Relaxed surfaces of SrRu2O6 (P-31m)

Miller indices refer to the conventional cell with roughly a = 5.2 Å, c = 5.2 Å. A slab's termination, or an adsorbate's site, needn't be the most stable one. Unless it was free, the lattice is the bulk crystal's, which may come from another functional.

A (10-11) slab with OH added as an adsorbate (1 H, 37 O, 12 Ru and 6 Sr atoms, net moment 1 μB), relaxed in r2SCAN with the first 18 atoms held:
56
Lattice="5.2159 0 0 0 13.8581 0 0 0 24.4507" pbc="T T F"
O 2.425 2.604 6.281
O 5.064 9.516 6.258
O 1.026 0.041 6.526
O 3.657 6.951 6.521
Ru 2.54 1.091 7.088
O 0.981 6.409 7.123
Ru 5.168 8.011 7.079
O 3.569 13.345 7.139
Sr 5.206 4.014 7.649
Sr 2.586 10.943 7.661
O 4.309 1.72 7.93
O 1.722 8.644 7.917
Ru 5.188 0.052 8.088
Ru 2.599 6.974 8.077
O 3.209 5.139 8.559
O 0.601 12.078 8.565
O 1.603 1.026 8.687
O 4.229 7.95 8.679
O 0.95 4.066 9.864
O 1.912 6.728 9.915
O 3.562 10.962 9.876
O 4.515 13.65 9.931
Ru 2.582 5.003 10.391
Ru 5.188 11.917 10.395
O 0.963 10.265 10.735
O 3.571 3.343 10.753
Sr 2.594 1.026 10.997
Sr 0.032 7.956 11.059
O 4.184 5.669 11.248
O 1.596 12.568 11.228
Ru 5.19 4.008 11.567
Ru 2.577 10.911 11.571
O 0.686 2.291 12.023
O 3.2 9.13 12.019
O 1.588 4.986 12.085
O 4.206 11.858 12.084
O 3.64 1.025 13.277
O 4.596 3.835 13.402
O 0.959 8.14 13.377
O 1.999 10.791 13.421
Ru 0.045 2.022 13.876
Ru 2.642 8.974 13.886
O 0.946 0.362 13.991
Sr 2.598 4.988 14.276
O 3.497 7.327 14.306
Sr 5.204 11.949 14.296
O 4.295 9.624 14.575
O 1.669 2.584 14.824
Ru 2.692 0.977 14.869
Ru 0.097 7.92 15.131
O 0.444 6.254 15.265
O 4.219 2.01 15.44
O 1.596 8.947 15.563
O 2.8 13.328 15.687
O 4.613 8.361 16.836
H 3.655 8.507 16.767

A (10-11) slab with OH added as an adsorbate (1 H, 37 O, 12 Ru and 6 Sr atoms, net moment 1 μB), relaxed in r2SCAN with the first 18 atoms held:
56
Lattice="5.2159 0 0 0 13.8581 0 0 0 24.4507" pbc="T T F"
O 2.425 2.604 6.281
O 5.064 9.516 6.258
O 1.026 0.041 6.526
O 3.657 6.951 6.521
Ru 2.54 1.091 7.088
O 0.981 6.409 7.123
Ru 5.168 8.011 7.079
O 3.569 13.345 7.139
Sr 5.206 4.014 7.649
Sr 2.586 10.943 7.661
O 4.309 1.72 7.93
O 1.722 8.644 7.917
Ru 5.188 0.052 8.088
Ru 2.599 6.974 8.077
O 3.209 5.139 8.559
O 0.601 12.078 8.565
O 1.603 1.026 8.687
O 4.229 7.95 8.679
O 0.959 4.069 9.863
O 1.917 6.73 9.918
O 3.553 10.966 9.875
O 4.512 13.65 9.929
Ru 2.589 5.004 10.394
Ru 5.181 11.918 10.393
O 0.954 10.266 10.733
O 3.582 3.345 10.751
Sr 2.602 1.029 10.997
Sr 0.022 7.955 11.052
O 4.195 5.668 11.246
O 1.586 12.571 11.228
Ru 5.202 4.01 11.569
Ru 2.567 10.916 11.568
O 0.701 2.29 12.013
O 3.187 9.135 12.014
O 1.602 4.982 12.092
O 4.196 11.86 12.081
O 3.676 1.013 13.268
O 4.614 3.822 13.399
O 0.946 8.135 13.386
O 1.979 10.782 13.419
Ru 0.078 2.019 13.87
Ru 2.685 9.007 13.899
O 0.986 0.36 13.967
O 3.613 7.325 14.209
Sr 2.63 4.997 14.302
Sr 5.193 11.978 14.292
O 4.291 9.67 14.594
O 1.703 2.574 14.817
Ru 2.724 0.968 14.856
Ru 0.108 7.86 15.061
O 0.589 6.194 15.281
O 4.256 1.991 15.434
O 1.706 8.827 15.542
O 2.835 13.317 15.671
O 4.555 8.25 16.738
H 3.613 8.474 16.657

A (10-11) slab with O added as an adsorbate (37 O, 12 Ru and 6 Sr atoms, net moment 2 μB), relaxed in r2SCAN with the first 18 atoms held:
55
Lattice="5.2159 0 0 0 13.8581 0 0 0 24.4507" pbc="T T F"
O 2.425 2.604 6.281
O 5.064 9.516 6.258
O 1.026 0.041 6.526
O 3.657 6.951 6.521
Ru 2.54 1.091 7.088
O 0.981 6.409 7.123
Ru 5.168 8.011 7.079
O 3.569 13.345 7.139
Sr 5.206 4.014 7.649
Sr 2.586 10.943 7.661
O 4.309 1.72 7.93
O 1.722 8.644 7.917
Ru 5.188 0.052 8.088
Ru 2.599 6.974 8.077
O 3.209 5.139 8.559
O 0.601 12.078 8.565
O 1.603 1.026 8.687
O 4.229 7.95 8.679
O 0.935 4.071 9.864
O 1.905 6.732 9.911
O 3.58 10.953 9.876
O 4.522 13.647 9.935
Ru 2.569 5.005 10.388
Ru 5.203 11.915 10.396
O 0.979 10.262 10.732
O 3.557 3.346 10.755
Sr 2.587 1.027 11.001
Sr 0.027 7.954 11.062
O 4.167 5.676 11.247
O 1.611 12.564 11.227
Ru 5.175 4.016 11.569
Ru 2.597 10.906 11.569
O 0.669 2.298 12.019
O 1.573 4.992 12.075
O 3.207 9.143 12.064
O 4.221 11.854 12.086
O 3.628 1.03 13.279
O 0.991 8.134 13.345
O 4.583 3.847 13.406
O 1.994 10.796 13.414
Ru 0.031 2.032 13.874
Ru 2.556 8.971 13.91
O 0.937 0.375 13.973
Sr 2.543 5.01 14.278
O 3.584 7.332 14.34
Sr 0.024 11.959 14.301
O 4.302 9.648 14.608
O 1.655 2.596 14.819
Ru 2.673 0.987 14.87
O 0.64 6.404 15.228
Ru 5.129 8.02 15.296
O 4.208 2.003 15.441
O 1.578 9.052 15.528
O 2.75 13.343 15.7
O 4.696 8.174 16.906

A (10-11) slab with O added as an adsorbate (37 O, 12 Ru and 6 Sr atoms, net moment 0.1 μB), relaxed in r2SCAN with the first 18 atoms held:
55
Lattice="5.2159 0 0 0 13.8581 0 0 0 24.4507" pbc="T T F"
O 2.425 2.604 6.281
O 5.064 9.516 6.258
O 1.026 0.041 6.526
O 3.657 6.951 6.521
Ru 2.54 1.091 7.088
O 0.981 6.409 7.123
Ru 5.168 8.011 7.079
O 3.569 13.345 7.139
Sr 5.206 4.014 7.649
Sr 2.586 10.943 7.661
O 4.309 1.72 7.93
O 1.722 8.644 7.917
Ru 5.188 0.052 8.088
Ru 2.599 6.974 8.077
O 3.209 5.139 8.559
O 0.601 12.078 8.565
O 1.603 1.026 8.687
O 4.229 7.95 8.679
O 0.946 4.062 9.862
O 1.905 6.729 9.912
O 3.564 10.963 9.877
O 4.516 13.651 9.931
Ru 2.574 5.002 10.388
Ru 5.194 11.92 10.396
O 3.565 3.344 10.747
O 0.966 10.267 10.737
Sr 2.591 1.032 11
Sr 0.032 7.953 11.082
O 4.176 5.671 11.243
O 1.597 12.572 11.228
Ru 5.181 4.012 11.567
Ru 2.585 10.914 11.568
O 0.673 2.291 12.025
O 1.581 4.984 12.078
O 3.204 9.152 12.05
O 4.207 11.868 12.083
O 3.627 1.026 13.287
O 4.578 3.84 13.394
O 0.977 8.142 13.371
O 1.984 10.813 13.424
Ru 0.029 2.037 13.879
Ru 2.567 9.003 13.907
O 0.932 0.376 14.005
Sr 2.564 5.031 14.286
O 3.602 7.347 14.321
Sr 5.187 11.968 14.295
O 4.28 9.648 14.624
O 1.652 2.605 14.825
Ru 2.674 1 14.877
O 0.586 6.341 15.193
Ru 5.169 7.991 15.253
O 4.202 2.033 15.441
O 1.624 8.954 15.54
O 2.779 13.367 15.718
O 4.729 8.23 16.853

A (10-11) slab (36 O, 12 Ru and 6 Sr atoms, net moment 2 μB), relaxed in r2SCAN with the first 18 atoms held:
54
Lattice="5.2159 0 0 0 13.8581 0 0 0 24.4507" pbc="T T F"
O 2.425 2.604 6.281
O 5.064 9.516 6.258
O 1.026 0.041 6.526
O 3.657 6.951 6.521
Ru 2.54 1.091 7.088
O 0.981 6.409 7.123
Ru 5.168 8.011 7.079
O 3.569 13.345 7.139
Sr 5.206 4.014 7.649
Sr 2.586 10.943 7.661
O 4.309 1.72 7.93
O 1.722 8.644 7.917
Ru 5.188 0.052 8.088
Ru 2.599 6.974 8.077
O 3.209 5.139 8.559
O 0.601 12.078 8.565
O 1.603 1.026 8.687
O 4.229 7.95 8.679
O 0.955 4.07 9.872
O 1.917 6.739 9.917
O 3.585 10.962 9.887
O 4.523 13.651 9.935
Ru 2.584 5.009 10.399
Ru 5.21 11.926 10.402
O 0.995 10.274 10.748
O 3.575 3.355 10.751
Sr 2.592 1.053 10.997
Sr 0.013 7.974 10.982
O 4.192 5.684 11.235
O 1.618 12.583 11.227
Ru 5.191 4.023 11.58
Ru 2.605 10.934 11.585
O 0.664 2.297 12.036
O 1.598 4.983 12.095
O 3.283 9.184 12.081
O 4.234 11.878 12.098
O 3.596 1.039 13.288
O 1.019 8.102 13.274
O 4.573 3.854 13.403
O 2.005 10.814 13.43
Ru 0 2.04 13.886
Ru 2.692 9.03 13.936
O 0.898 0.377 14.005
O 3.584 7.33 14.261
Sr 0.012 11.962 14.32
Sr 2.535 5.011 14.353
O 1.621 2.596 14.844
O 4.265 9.654 14.768
Ru 2.643 0.995 14.878
Ru 0.125 7.903 14.88
O 4.17 2.033 15.445
O 0.583 6.256 15.393
O 1.6 8.934 15.509
O 2.73 13.356 15.718

A (10-11) slab with O2H added as an adsorbate (1 H, 38 O, 12 Ru and 6 Sr atoms, net moment 1.1 μB), relaxed in r2SCAN with the first 18 atoms held:
57
Lattice="5.2159 0 0 0 13.8581 0 0 0 24.4507" pbc="T T F"
O 2.425 2.604 6.281
O 5.064 9.516 6.258
O 1.026 0.041 6.526
O 3.657 6.951 6.521
Ru 2.54 1.091 7.088
O 0.981 6.409 7.123
Ru 5.168 8.011 7.079
O 3.569 13.345 7.139
Sr 5.206 4.014 7.649
Sr 2.586 10.943 7.661
O 4.309 1.72 7.93
O 1.722 8.644 7.917
Ru 5.188 0.052 8.088
Ru 2.599 6.974 8.077
O 3.209 5.139 8.559
O 0.601 12.078 8.565
O 1.603 1.026 8.687
O 4.229 7.95 8.679
O 0.958 4.062 9.866
O 1.915 6.73 9.917
O 3.557 10.968 9.876
O 4.513 13.652 9.929
Ru 2.586 5.002 10.395
Ru 5.185 11.921 10.393
O 3.579 3.345 10.749
O 0.96 10.268 10.739
Sr 2.598 1.033 10.999
Sr 0.023 7.957 11.051
O 4.193 5.668 11.241
O 1.588 12.578 11.229
Ru 5.197 4.009 11.57
Ru 2.573 10.924 11.572
O 0.683 2.285 12.029
O 3.216 9.16 12.038
O 1.598 4.977 12.091
O 4.201 11.873 12.081
O 3.637 1.012 13.293
O 4.589 3.829 13.394
O 0.978 8.125 13.354
O 1.989 10.806 13.42
Ru 0.039 2.029 13.882
Ru 2.668 9.006 13.911
O 0.944 0.368 14.004
O 3.591 7.343 14.23
Sr 2.605 5.025 14.315
Sr 5.202 11.962 14.274
O 4.279 9.647 14.658
O 1.661 2.596 14.837
Ru 2.68 0.994 14.881
Ru 0.101 7.904 15.045
O 0.555 6.215 15.252
O 4.214 2.028 15.445
O 1.653 8.916 15.519
O 2.777 13.375 15.755
O 4.653 8.249 16.82
O 0.39 7.851 17.774
H 0.401 8.618 18.368

A (10-11) slab with O2H added as an adsorbate (1 H, 38 O, 12 Ru and 6 Sr atoms, net moment 1 μB), relaxed in r2SCAN with the first 18 atoms held:
57
Lattice="5.2159 0 0 0 13.8581 0 0 0 24.4507" pbc="T T F"
O 2.425 2.604 6.281
O 5.064 9.516 6.258
O 1.026 0.041 6.526
O 3.657 6.951 6.521
Ru 2.54 1.091 7.088
O 0.981 6.409 7.123
Ru 5.168 8.011 7.079
O 3.569 13.345 7.139
Sr 5.206 4.014 7.649
Sr 2.586 10.943 7.661
O 4.309 1.72 7.93
O 1.722 8.644 7.917
Ru 5.188 0.052 8.088
Ru 2.599 6.974 8.077
O 3.209 5.139 8.559
O 0.601 12.078 8.565
O 1.603 1.026 8.687
O 4.229 7.95 8.679
O 0.953 4.065 9.865
O 1.914 6.731 9.916
O 3.564 10.967 9.874
O 4.517 13.65 9.932
Ru 2.583 5.003 10.393
Ru 5.191 11.92 10.395
O 3.574 3.345 10.749
O 0.967 10.265 10.731
Sr 2.593 1.039 10.995
Sr 0.036 7.948 11.052
O 4.189 5.67 11.242
O 1.598 12.571 11.228
Ru 5.192 4.011 11.572
Ru 2.581 10.918 11.562
O 0.682 2.288 12.019
O 3.215 9.145 12.021
O 1.593 4.98 12.087
O 4.209 11.856 12.086
O 3.638 1.019 13.268
O 4.594 3.829 13.4
O 0.984 8.097 13.382
O 1.986 10.78 13.415
Ru 0.042 2.019 13.873
Ru 2.655 8.998 13.886
O 0.943 0.356 13.976
O 3.606 7.32 14.245
Sr 2.567 4.992 14.318
Sr 5.197 11.963 14.308
O 4.277 9.646 14.659
O 1.666 2.568 14.824
Ru 2.688 0.963 14.858
Ru 0.053 7.905 15.062
O 0.624 6.238 15.323
O 4.216 1.99 15.435
O 1.708 8.908 15.556
O 2.794 13.306 15.664
H 2.856 8.846 16.551
O 4.665 8.187 16.875
O 3.612 8.94 17.249

A (10-11) slab with O2H added as an adsorbate (1 H, 38 O, 12 Ru and 6 Sr atoms, net moment 1 μB), relaxed in r2SCAN with the first 18 atoms held:
57
Lattice="5.2159 0 0 0 13.8581 0 0 0 24.4507" pbc="T T F"
O 2.425 2.604 6.281
O 5.064 9.516 6.258
O 1.026 0.041 6.526
O 3.657 6.951 6.521
Ru 2.54 1.091 7.088
O 0.981 6.409 7.123
Ru 5.168 8.011 7.079
O 3.569 13.345 7.139
Sr 5.206 4.014 7.649
Sr 2.586 10.943 7.661
O 4.309 1.72 7.93
O 1.722 8.644 7.917
Ru 5.188 0.052 8.088
Ru 2.599 6.974 8.077
O 3.209 5.139 8.559
O 0.601 12.078 8.565
O 1.603 1.026 8.687
O 4.229 7.95 8.679
O 0.945 4.062 9.864
O 1.909 6.729 9.913
O 3.572 10.967 9.876
O 4.521 13.65 9.935
Ru 2.576 5.002 10.389
Ru 5.198 11.919 10.397
O 3.564 3.344 10.747
O 0.977 10.266 10.737
Sr 2.586 1.037 10.996
Sr 0.044 7.948 11.059
O 4.178 5.673 11.241
O 1.608 12.57 11.229
Ru 5.18 4.011 11.567
Ru 2.59 10.918 11.57
O 0.663 2.29 12.027
O 3.235 9.141 12.025
O 1.58 4.985 12.082
O 4.222 11.856 12.09
O 3.599 1.031 13.282
O 4.566 3.842 13.395
O 0.979 8.12 13.379
O 2.017 10.795 13.421
Ru 0.003 2.029 13.877
Ru 2.642 8.964 13.869
O 0.9 0.368 13.999
Sr 2.559 5.004 14.287
O 3.493 7.332 14.329
Sr 0.013 11.941 14.309
O 4.29 9.607 14.657
O 1.626 2.594 14.822
Ru 2.648 0.987 14.875
Ru 0.094 7.957 15.159
O 0.404 6.268 15.26
O 4.172 2.023 15.439
O 1.635 8.965 15.566
O 2.73 13.342 15.7
H 2.913 8.674 16.622
O 4.813 8.341 16.932
O 3.578 8.793 17.353
